Relaxed structures: Fm-3m Li2S(110) on Cmcm Sr2Ta2O7(010)

1 cell of Li2S(110) on 1 of Sr2Ta2O7(010), with [1-10] along [100]; the film is strained by +0.5% and −1.2% in the plane and +0.2% along its normal. The learned potential PET-MAD placed the film on the substrate, for up to three pairs of terminations. DFT then relaxed up to 6 Å on each side of the interface, with the rest of the substrate held and the rest of the film rigid, and the same atoms of each slab alone.

The interface (18 Li, 28 O, 9 S, 8 Sr and 8 Ta atoms), relaxed in r2SCAN+rVV10:
71
Lattice="3.9549 0 0 0 5.6893 0 0 0 56" pbc="T T F"
O 1.979 2.858 6.616
O 1.978 5.657 6.628
Sr 0 4.257 7.122
Ta 1.979 1.418 7.735
O 0 1.422 8.098
O 1.977 0.03 9.466
O 1.975 2.824 9.457
Sr 0.005 1.424 10.702
Ta 1.982 4.268 10.689
O 0 4.267 10.898
O 1.977 0 12.179
O 1.977 2.845 12.179
O 0 1.422 13.461
Sr 0 4.267 13.634
Ta 1.977 1.422 13.676
O 1.977 2.893 14.884
O 1.977 5.641 14.884
O 0 4.267 16.244
Ta 1.977 4.267 16.53
O 1.977 2.907 17.802
O 1.977 5.627 17.802
Sr 0 1.422 17.968
Sr 1.977 4.267 19.984
O 0 0.062 20.15
O 0 2.783 20.15
Ta 0 1.422 21.421
O 1.977 1.422 21.707
O 0 0.048 23.067
O 0 2.796 23.067
Sr 1.977 1.422 24.317
Ta 0 4.267 24.275
O 1.977 4.267 24.49
O 0 0 25.772
O 0 2.845 25.772
O 1.977 1.422 27.062
Sr 1.977 4.267 27.248
Ta 0 1.422 27.262
O 0 2.873 28.488
O 0 5.665 28.492
O 1.977 4.267 29.83
Ta 0 4.264 30.19
Sr 1.977 1.416 30.886
O 0 2.86 31.355
O 0 5.663 31.361
Li 0 0.076 33.417
Li 0 2.767 33.414
S 1.977 1.422 33.672
S 0 4.266 35.424
Li 1.977 2.86 35.535
Li 1.977 5.673 35.535
S 1.977 1.422 37.523
Li 0 2.847 37.494
Li 0 5.686 37.494
Li 1.977 0.001 39.511
Li 1.978 2.842 39.511
S 0 4.266 39.511
S 1.977 1.422 41.516
Li 3.954 2.846 41.516
Li 0 5.687 41.517
Li 1.977 0.001 43.522
Li 1.978 2.842 43.522
S 0 4.266 43.522
S 1.978 1.422 45.496
Li 0.001 2.845 45.515
Li 0.001 5.688 45.516
Li 1.976 0.02 47.505
Li 1.979 2.824 47.504
S 0.001 4.267 47.551
Li 0.002 0.146 49.419
Li 0.001 2.695 49.415
S 1.981 1.421 49.477

The strained slab of Fm-3m Li2S(110) alone (18 Li and 9 S atoms), relaxed in r2SCAN+rVV10:
27
Lattice="3.9549 0 0 0 5.6893 0 0 0 30.24" pbc="T T F"
Li 0 0.142 7.218
S 1.979 1.418 7.161
Li 3.954 2.692 7.227
Li 1.976 0.017 9.13
Li 1.976 2.825 9.132
S 3.953 4.264 9.086
S 1.976 1.419 11.139
Li 3.953 2.843 11.12
Li 3.953 5.683 11.121
Li 1.976 2.839 13.113
S 3.953 4.264 13.113
Li 1.975 5.688 13.113
S 1.975 1.419 15.118
Li 3.952 2.843 15.118
Li 3.953 5.684 15.119
Li 1.976 2.839 17.124
S 3.953 4.264 17.124
Li 1.975 5.688 17.124
S 1.976 1.419 19.098
Li 3.954 2.842 19.117
Li 3.954 5.685 19.118
Li 1.974 0.017 21.107
Li 1.977 2.821 21.106
S 3.954 4.264 21.153
Li 0 0.144 23.021
Li 3.954 2.692 23.017
S 1.979 1.419 23.079
